Relaxed surfaces of ScLuPd10Ti4Ni8 (P4/mmm)

Miller indices refer to the conventional cell with roughly a = 5.4 Å, c = 11.2 Å. A slab's termination, or an adsorbate's site, needn't be the most stable one. Unless it was free, the lattice is the bulk crystal's, which may come from another functional.

A (001) slab (1 Lu, 8 Ni, 10 Pd, 1 Sc and 4 Ti atoms), relaxed in r2SCAN with the first 8 atoms held:
24
Lattice="5.4244 0 0 0 5.4244 0 0 0 24.3086" pbc="T T F"
Ni 1.359 1.359 11.084
Ni 4.066 1.359 11.084
Ni 1.359 4.066 11.084
Ni 4.066 4.066 11.084
Ti 0 0 12.747
Ni 2.712 0 12.699
Ni 0 2.712 12.699
Ti 2.712 2.712 12.756
Pd 1.356 1.356 7.657
Pd 4.069 1.356 7.657
Pd 1.356 4.069 7.657
Pd 4.069 4.069 7.657
Ti 0 0 9.384
Ni 2.712 0 9.443
Ni 0 2.712 9.443
Ti 2.712 2.712 9.381
Pd 1.355 1.355 14.561
Pd 4.07 1.355 14.561
Pd 1.355 4.07 14.561
Pd 4.07 4.07 14.561
Sc 0 0 16.616
Pd 2.712 0 16.599
Pd 0 2.712 16.599
Lu 2.712 2.712 16.8

A (102) slab (3 Lu, 24 Ni, 30 Pd, 3 Sc and 12 Ti atoms), relaxed in r2SCAN with the first 28 atoms held:
72
Lattice="5.4244 0 0 0 15.5989 0 0 0 26.4145" pbc="T T F"
Sc 0 8.054 10.999
Pd 2.712 8.054 10.999
Pd 1.35 10.53 11.518
Pd 4.075 10.53 11.518
Ni 0 12.807 11.825
Ti 2.712 12.766 11.785
Ni 1.359 14.908 11.975
Ni 4.066 14.908 11.975
Ni 2.712 1.415 12.122
Ti 0 1.449 12.155
Pd 1.35 3.682 12.439
Pd 4.075 3.682 12.439
Pd 0 6.168 12.948
Lu 2.712 6.168 12.948
Pd 1.35 8.653 13.457
Pd 4.075 8.653 13.457
Ti 0 10.886 13.741
Ni 2.712 10.92 13.774
Ni 1.359 13.026 13.921
Ni 4.066 13.026 13.921
Ni 0 15.128 14.071
Ti 2.712 15.168 14.111
Pd 1.35 1.805 14.378
Pd 4.075 1.805 14.378
Sc 0 4.281 14.897
Pd 2.712 4.281 14.897
Pd 1.35 6.758 15.415
Pd 4.075 6.758 15.415
Pd 1.353 14.362 7.617
Pd 4.072 14.362 7.617
Ti 2.712 0.823 8.089
Ni 0 0.899 8.088
Ni 1.388 2.926 8.23
Ni 4.037 2.926 8.23
Ni 2.712 5.009 8.368
Ti 0 5.061 8.42
Pd 1.348 7.435 8.556
Pd 4.077 7.435 8.556
Lu 2.712 9.957 8.911
Pd 0 9.918 9.081
Pd 1.357 12.394 9.539
Pd 4.068 12.394 9.539
Ti 0 14.635 9.833
Ni 2.712 14.619 9.877
Ni 1.37 1.137 10.113
Ni 4.055 1.137 10.113
Ni 0 3.273 10.207
Ti 2.712 3.343 10.176
Pd 1.345 5.592 10.511
Pd 4.079 5.592 10.511
Ti 2.712 8.998 15.718
Ni 0 9.07 15.693
Ni 1.375 11.199 15.785
Ni 4.05 11.199 15.785
Ni 2.712 13.28 16.025
Ti 0 13.276 16.118
Pd 1.35 15.535 16.37
Pd 4.075 15.535 16.37
Pd 0 2.386 16.931
Lu 2.712 2.438 17.006
Pd 1.338 4.903 17.352
Pd 4.086 4.903 17.352
Ti 0 7.276 17.499
Ni 2.712 7.319 17.548
Ni 1.391 9.393 17.668
Ni 4.033 9.393 17.668
Ni 0 11.425 17.801
Ti 2.712 11.467 17.825
Pd 1.338 13.568 18.356
Pd 4.087 13.568 18.356
Sc 0 0.397 18.684
Pd 2.712 0.31 18.769

A (101) slab (3 Lu, 24 Ni, 30 Pd, 3 Sc and 12 Ti atoms), relaxed in r2SCAN with the first 28 atoms held:
72
Lattice="5.4244 0 0 0 12.4521 0 0 0 29.4785" pbc="T T F"
Ti 0 1.185 12.073
Ni 2.712 1.228 12.093
Pd 1.35 11.427 12.503
Pd 4.075 11.427 12.503
Pd 0 8.908 12.797
Lu 2.712 8.908 12.797
Pd 1.35 6.388 13.091
Pd 4.075 6.388 13.091
Ni 2.712 4.135 13.5
Ti 0 4.178 13.521
Ni 1.359 2.09 14.02
Ni 4.066 2.09 14.02
Ni 0 0.046 14.535
Ti 2.712 12.448 14.51
Pd 1.35 10.24 14.955
Pd 4.075 10.24 14.955
Sc 0 7.726 15.238
Pd 2.712 7.726 15.238
Pd 1.35 5.212 15.521
Pd 4.075 5.212 15.521
Ni 0 2.954 15.942
Ti 2.712 3.005 15.966
Ni 1.359 0.911 16.457
Ni 4.066 0.911 16.457
Ti 0 11.275 16.955
Ni 2.712 11.317 16.976
Pd 1.35 9.064 17.385
Pd 4.075 9.064 17.385
Pd 1.351 1.546 7.738
Pd 4.073 1.546 7.738
Lu 2.712 11.421 7.769
Pd 0 11.355 7.861
Pd 1.352 8.778 8.185
Pd 4.072 8.778 8.185
Ni 2.712 6.396 8.785
Ti 0 6.47 8.821
Ni 1.37 4.34 9.252
Ni 4.054 4.34 9.252
Ti 2.712 2.301 9.764
Ni 0 2.368 9.82
Pd 1.355 0.109 10.038
Pd 4.07 0.109 10.038
Sc 0 10.059 10.225
Pd 2.712 10.113 10.277
Pd 1.348 7.61 10.641
Pd 4.076 7.61 10.641
Ni 0 5.315 11.048
Ti 2.712 5.342 11.005
Ni 1.35 3.263 11.666
Ni 4.075 3.263 11.666
Lu 2.712 6.547 17.742
Pd 0 6.554 17.734
Pd 1.347 4.064 18.009
Pd 4.078 4.064 18.009
Ni 2.712 1.836 18.363
Ti 0 1.869 18.459
Ni 1.367 12.229 18.788
Ni 4.058 12.229 18.788
Ni 0 10.14 19.365
Ti 2.712 10.103 19.405
Pd 1.344 7.792 19.963
Pd 4.081 7.792 19.963
Sc 0 5.371 20.188
Pd 2.712 5.351 20.216
Pd 1.349 2.904 20.483
Pd 4.075 2.904 20.483
Ni 0 0.706 20.623
Ti 2.712 0.759 20.609
Ni 1.374 11.2 21.113
Ni 4.051 11.2 21.113
Ti 0 9.247 21.53
Ni 2.712 9.249 21.582

A (103) slab (4 Lu, 32 Ni, 40 Pd, 4 Sc and 16 Ti atoms), relaxed in r2SCAN with the first 38 atoms held:
96
Lattice="5.4244 0 0 0 19.7597 0 0 0 28.6312" pbc="T T F"
Ni 1.359 17.353 12.009
Ni 4.066 17.353 12.009
Pd 1.35 10.927 12.228
Pd 4.075 10.927 12.228
Ti 0 19.414 12.608
Ni 2.712 19.388 12.569
Sc 0 6.358 12.777
Pd 2.712 6.358 12.777
Ti 0 13.061 12.947
Ni 2.712 13.088 12.986
Pd 1.35 1.788 13.326
Pd 4.075 1.788 13.326
Ni 1.359 15.123 13.545
Ni 4.066 15.123 13.545
Pd 1.35 8.683 13.774
Pd 4.075 8.683 13.774
Ni 0 17.154 14.107
Ti 2.712 17.186 14.154
Pd 0 4.124 14.316
Lu 2.712 4.124 14.316
Ti 2.712 10.822 14.477
Ni 0 10.854 14.524
Pd 1.35 19.325 14.857
Pd 4.075 19.325 14.857
Ni 1.359 12.885 15.086
Ni 4.066 12.885 15.086
Pd 1.35 6.46 15.305
Pd 4.075 6.46 15.305
Ni 2.712 14.92 15.646
Ti 0 14.947 15.685
Sc 0 1.891 15.854
Pd 2.712 1.891 15.854
Ti 0 8.594 16.024
Ni 2.712 8.621 16.062
Pd 1.35 17.081 16.403
Pd 4.075 17.081 16.403
Ni 1.359 10.656 16.622
Ni 4.066 10.656 16.622
Pd 1.352 17.722 7.612
Pd 4.073 17.722 7.612
Lu 2.712 13.222 8.109
Pd 0 13.089 8.302
Ti 2.712 19.634 8.496
Ni 0 19.713 8.515
Ni 1.39 1.904 9.053
Ni 4.035 1.904 9.053
Pd 1.355 15.424 9.098
Pd 4.069 15.424 9.098
Ni 2.712 3.913 9.599
Ti 0 3.947 9.659
Pd 2.712 10.993 9.725
Sc 0 10.858 9.762
Ti 0 17.572 9.846
Ni 2.712 17.514 9.899
Pd 1.339 6.238 10.25
Pd 4.085 6.238 10.25
Ni 1.375 19.535 10.551
Ni 4.05 19.535 10.551
Pd 1.354 13.19 10.694
Pd 4.07 13.19 10.694
Ti 2.712 1.925 11.043
Ni 0 1.841 11.057
Lu 2.712 8.577 11.113
Pd 0 8.618 11.184
Ni 0 15.338 11.44
Ti 2.712 15.326 11.356
Pd 1.345 4.052 11.815
Pd 4.079 4.052 11.815
Pd 1.346 4.203 16.818
Pd 4.079 4.203 16.818
Ni 0 12.708 17.184
Ti 2.712 12.688 17.249
Pd 0 19.376 17.47
Lu 2.712 19.425 17.54
Ti 2.712 6.342 17.588
Ni 0 6.423 17.574
Pd 1.341 14.824 17.951
Pd 4.084 14.824 17.951
Ni 1.372 8.494 18.087
Ni 4.053 8.494 18.087
Pd 1.338 2.015 18.378
Pd 4.086 2.015 18.378
Ti 0 10.522 18.782
Ni 2.712 10.503 18.753
Pd 2.712 17.017 18.844
Sc 0 17.063 18.786
Ti 0 4.31 18.971
Ni 2.712 4.353 19.03
Pd 1.356 12.602 19.466
Pd 4.068 12.602 19.466
Ni 1.386 6.359 19.579
Ni 4.038 6.359 19.579
Ni 0 8.317 20.113
Ti 2.712 8.377 20.134
Pd 1.355 10.306 21.007
Pd 4.07 10.306 21.007
